Relaxed structures from a DFT study of Re on Hf's site in free-standing monolayer 1T-HfSe2

They can include metastable forms and reference structures, such as a clean host or a free molecule. Learned potentials proposed many of the starting structures, and made any amorphous part.

A slab (Hf35ReSe72, charge -2, net moment 1 μB), relaxed in rev-vdW-DF2:
108
Lattice="22.4991 0 0 -11.2495 19.4848 0 0 0 19" pbc="T T F"
Se 20.65 1.045 7.753
Se 1.758 1.05 7.929
Se 5.569 1.07 7.938
Se 9.357 1.075 7.931
Se 13.132 1.071 7.923
Se 16.909 1.064 7.9
Se 0.002 4.297 7.931
Se 3.701 4.302 7.942
Se 7.481 4.324 7.926
Se 11.248 4.327 7.92
Se 15.016 4.323 7.903
Se 18.811 4.289 7.91
Se 5.604 7.574 7.941
Se 9.367 7.584 7.927
Se 13.129 7.583 7.918
Se 16.902 7.572 7.93
Se -3.739 10.825 7.947
Se 3.738 10.825 7.949
Se 7.492 10.845 7.94
Se 11.248 10.846 7.924
Se 15.005 10.848 7.936
Se -5.633 14.095 7.947
Se 5.625 14.09 7.944
Se 9.374 14.119 7.931
Se 13.113 14.139 7.938
Se -7.535 17.347 7.94
Se -3.774 17.32 7.945
Se -0.002 17.315 7.941
Se 3.767 17.316 7.934
Se 7.52 17.333 7.913
Se -1.85 7.555 7.953
Se 1.852 7.557 7.96
Se -0.005 10.817 7.958
Se -1.883 14.075 7.953
Se 1.873 14.076 7.951
Se 11.221 17.524 7.954
Hf 16.956 3.215 9.44
Hf 3.614 0.016 9.534
Hf 7.456 0.01 9.505
Hf 11.267 0.008 9.504
Hf 15.086 0.005 9.496
Hf 18.942 0.043 9.474
Re 22.347 0.248 9.509
Hf -1.729 2.993 9.5
Hf 1.748 3.116 9.529
Hf 5.562 3.228 9.486
Hf 9.359 3.24 9.488
Hf 13.155 3.233 9.478
Hf -3.687 6.384 9.502
Hf 3.706 6.429 9.515
Hf 7.479 6.488 9.49
Hf 11.258 6.49 9.486
Hf 15.034 6.479 9.472
Hf -5.61 9.715 9.505
Hf -1.882 9.707 9.537
Hf 1.87 9.713 9.53
Hf 5.61 9.732 9.508
Hf 9.371 9.759 9.492
Hf 13.132 9.758 9.485
Hf -7.521 13.028 9.507
Hf -3.768 12.994 9.526
Hf -0.001 12.983 9.524
Hf 3.763 13.003 9.522
Hf 7.511 13.031 9.509
Hf 11.247 13.044 9.48
Hf -5.675 16.27 9.536
Hf -1.889 16.251 9.523
Hf 1.89 16.254 9.523
Hf 5.671 16.286 9.529
Hf 9.422 16.352 9.482
Hf 13.044 16.371 9.511
Hf -0.016 6.414 9.564
Se 15.031 2.176 11.048
Se 18.778 2.146 11.074
Se 3.725 2.158 11.099
Se 7.484 2.175 11.069
Se 11.256 2.176 11.062
Se -1.869 5.336 11.092
Se 1.873 5.374 11.106
Se 5.619 5.398 11.077
Se 9.374 5.414 11.06
Se 13.135 5.411 11.051
Se 16.883 5.379 11.053
Se -3.759 8.632 11.077
Se -0.003 8.641 11.104
Se 3.754 8.649 11.087
Se 14.995 8.649 11.062
Se 7.504 8.658 11.071
Se 11.252 8.666 11.059
Se -5.648 11.913 11.076
Se -1.883 11.906 11.091
Se 1.876 11.907 11.09
Se 5.638 11.917 11.081
Se 9.385 11.925 11.069
Se 13.109 11.922 11.067
Se -7.552 15.195 11.078
Se -3.768 15.166 11.089
Se -0.002 15.164 11.086
Se 3.763 15.167 11.087
Se 7.536 15.194 11.078
Se 11.24 15.193 11.078
Se -5.668 18.427 11.083
Se -1.889 18.42 11.073
Se 1.889 18.42 11.071
Se 5.677 18.432 11.069
Se -9.542 18.527 11.065
Se 9.459 18.48 11.086
Se 0.02 2.12 11.247
